Relaxed structures: P42/mnm GeO2(101) on Immm CsS(010)

2 cells of GeO2(101) on 1 of CsS(010), with [10-1] along [100]; the film is strained by +1.0% and −2.4% in the plane and +0.5% along its normal. The learned potential PET-MAD placed the film on the substrate, for up to three pairs of terminations. DFT then relaxed up to 6 Å on each side of the interface, with the rest of the substrate held and the rest of the film rigid, and the same atoms of each slab alone.

The interface (10 Cs, 32 Ge, 64 O and 10 S atoms), relaxed in r2SCAN+rVV10:
116
Lattice="5.1318 0 0 0 8.8855 0 0 0 50.4" pbc="T T F"
S 2.574 4.446 6.824
Cs 0.009 2.439 7.754
Cs 0.008 6.444 7.761
S 2.571 4.436 8.944
S 0.001 8.881 10.336
Cs 2.568 2.075 11.444
Cs 2.572 6.81 11.448
S 0 0 12.453
S 2.566 4.443 14.013
Cs 0 2.35 15.066
Cs 0 6.535 15.066
S 2.566 4.443 16.119
S 0 0 17.679
Cs 2.567 2.108 18.828
Cs 2.577 6.738 18.812
S 0.002 8.861 19.779
S 2.498 4.131 21.719
Cs 0.254 6.756 22.41
Cs 5.058 2.149 22.494
S 2.863 5.033 23.584
O 3.71 2.329 25.054
O 1.103 2.95 25.059
O 3.753 7.085 25.114
O 1.144 7.614 25.092
Ge 2.635 3.747 25.617
Ge 0.005 1.847 25.983
Ge 0.02 6.357 25.969
Ge 2.573 8.198 25.982
O 4.126 4.775 26.475
O 1.521 5.37 26.514
O 4.104 0.32 26.594
O 1.536 0.839 26.584
O 2.683 3.106 27.479
O 0.111 2.568 27.626
O 0.114 7.033 27.64
O 2.686 7.52 27.646
Ge 4.148 3.973 28.227
Ge 1.655 1.736 28.262
Ge 1.613 6.103 28.271
Ge 4.195 8.429 28.31
O 0.57 0.359 29.015
O 3.127 0.899 29.006
O 0.536 4.778 28.986
O 3.116 5.317 28.993
O 1.685 2.576 29.95
O 4.232 3.125 29.957
O 1.663 6.98 29.969
O 4.229 7.575 29.981
Ge 3.173 1.732 30.687
Ge 0.608 3.954 30.688
Ge 3.173 6.175 30.687
Ge 0.608 8.397 30.688
O 2.099 0.351 31.418
O 4.661 0.893 31.415
O 2.099 4.794 31.418
O 4.661 5.336 31.415
O 3.221 2.571 32.377
O 0.653 3.112 32.376
O 3.221 7.014 32.377
O 0.653 7.555 32.376
Ge 4.709 1.732 33.106
Ge 2.144 3.954 33.107
Ge 4.709 6.175 33.106
Ge 2.144 8.397 33.107
O 3.634 0.351 33.836
O 1.065 0.893 33.834
O 3.634 4.794 33.836
O 1.065 5.336 33.834
O 4.757 2.571 34.796
O 2.189 3.112 34.795
O 4.757 7.014 34.796
O 2.189 7.555 34.795
Ge 1.113 1.732 35.525
Ge 3.679 3.954 35.526
Ge 1.113 6.175 35.525
Ge 3.679 8.397 35.526
O 0.038 0.351 36.255
O 2.601 0.893 36.253
O 0.038 4.794 36.255
O 2.601 5.336 36.253
O 1.161 2.571 37.215
O 3.725 3.112 37.214
O 1.161 7.014 37.215
O 3.725 7.555 37.214
Ge 2.648 1.732 37.944
Ge 0.084 3.954 37.945
Ge 2.648 6.175 37.944
Ge 0.084 8.397 37.945
O 1.586 0.331 38.666
O 4.153 0.912 38.664
O 1.586 4.774 38.666
O 4.153 5.355 38.664
O 2.699 2.57 39.63
O 0.133 3.112 39.63
O 2.699 7.013 39.63
O 0.133 7.555 39.63
Ge 4.2 1.769 40.363
Ge 1.635 3.913 40.361
Ge 4.2 6.211 40.363
Ge 1.635 8.356 40.361
O 3.139 0.363 41.018
O 0.573 0.875 41.02
O 3.139 4.806 41.018
O 0.573 5.317 41.02
O 4.281 2.534 42.104
O 1.715 3.149 42.104
O 4.281 6.977 42.104
O 1.715 7.591 42.104
Ge 0.551 1.47 42.742
Ge 3.117 4.21 42.741
Ge 0.551 5.913 42.742
Ge 3.117 8.652 42.741
O 4.581 0.274 43.576
O 2.016 0.966 43.574
O 4.581 4.717 43.576
O 2.016 5.409 43.574

The strained slab of P42/mnm GeO2(101) alone (32 Ge and 64 O atoms), relaxed in r2SCAN+rVV10:
96
Lattice="5.1318 0 0 0 8.8855 0 0 0 32" pbc="T T F"
O 3.793 2.487 6.752
O 1.229 3.171 6.755
O 3.792 6.93 6.754
O 1.227 7.612 6.753
Ge 0.127 1.969 7.579
Ge 2.695 3.691 7.577
Ge 0.127 6.411 7.578
Ge 2.692 8.133 7.578
O 4.111 0.303 8.209
O 1.545 0.913 8.212
O 4.111 4.75 8.209
O 1.545 5.353 8.209
O 0.12 2.577 9.296
O 2.685 3.087 9.295
O 0.119 7.02 9.295
O 2.686 7.528 9.296
Ge 1.623 1.684 9.957
Ge 4.188 3.98 9.956
Ge 1.622 6.125 9.955
Ge 4.188 8.422 9.958
O 0.559 0.342 10.685
O 3.122 0.876 10.687
O 0.557 4.785 10.687
O 3.123 5.321 10.685
O 4.24 3.117 11.649
O 1.673 6.99 11.648
O 1.672 2.547 11.652
O 4.239 7.56 11.652
Ge 3.173 1.721 12.374
Ge 0.609 3.943 12.375
Ge 3.173 6.164 12.374
Ge 0.609 8.385 12.375
O 2.099 0.34 13.104
O 4.662 0.882 13.102
O 2.099 4.783 13.104
O 4.662 5.325 13.102
O 3.222 2.56 14.063
O 0.654 3.101 14.063
O 3.222 7.002 14.063
O 0.654 7.543 14.063
Ge 4.709 1.721 14.792
Ge 2.144 3.943 14.794
Ge 4.709 6.164 14.792
Ge 2.144 8.385 14.794
O 3.635 0.34 15.523
O 1.066 0.882 15.521
O 3.635 4.783 15.523
O 1.066 5.325 15.521
O 4.758 2.56 16.482
O 2.19 3.101 16.481
O 4.758 7.002 16.482
O 2.19 7.543 16.481
Ge 1.113 1.721 17.211
Ge 3.68 3.943 17.212
Ge 1.113 6.164 17.211
Ge 3.68 8.385 17.212
O 0.039 0.34 17.942
O 2.602 0.882 17.939
O 0.039 4.783 17.942
O 2.602 5.325 17.939
O 1.162 2.56 18.901
O 3.726 3.101 18.9
O 1.162 7.002 18.901
O 3.726 7.543 18.9
Ge 2.649 1.721 19.63
Ge 0.084 3.943 19.631
Ge 2.649 6.164 19.63
Ge 0.084 8.385 19.631
O 1.587 0.32 20.352
O 4.154 0.901 20.351
O 1.587 4.763 20.352
O 4.154 5.343 20.351
O 2.7 2.559 21.316
O 0.134 3.101 21.317
O 2.7 7.002 21.316
O 0.134 7.544 21.317
Ge 4.201 1.757 22.049
Ge 1.636 3.901 22.048
Ge 4.201 6.2 22.049
Ge 1.636 8.344 22.048
O 3.14 0.352 22.704
O 0.574 0.863 22.706
O 3.14 4.795 22.704
O 0.574 5.306 22.706
O 4.282 2.523 23.79
O 1.715 3.137 23.79
O 4.282 6.966 23.79
O 1.715 7.58 23.79
Ge 0.551 1.459 24.428
Ge 3.118 4.198 24.428
Ge 0.551 5.902 24.428
Ge 3.118 8.641 24.428
O 4.582 0.263 25.263
O 2.017 0.955 25.26
O 4.582 4.706 25.263
O 2.017 5.398 25.26
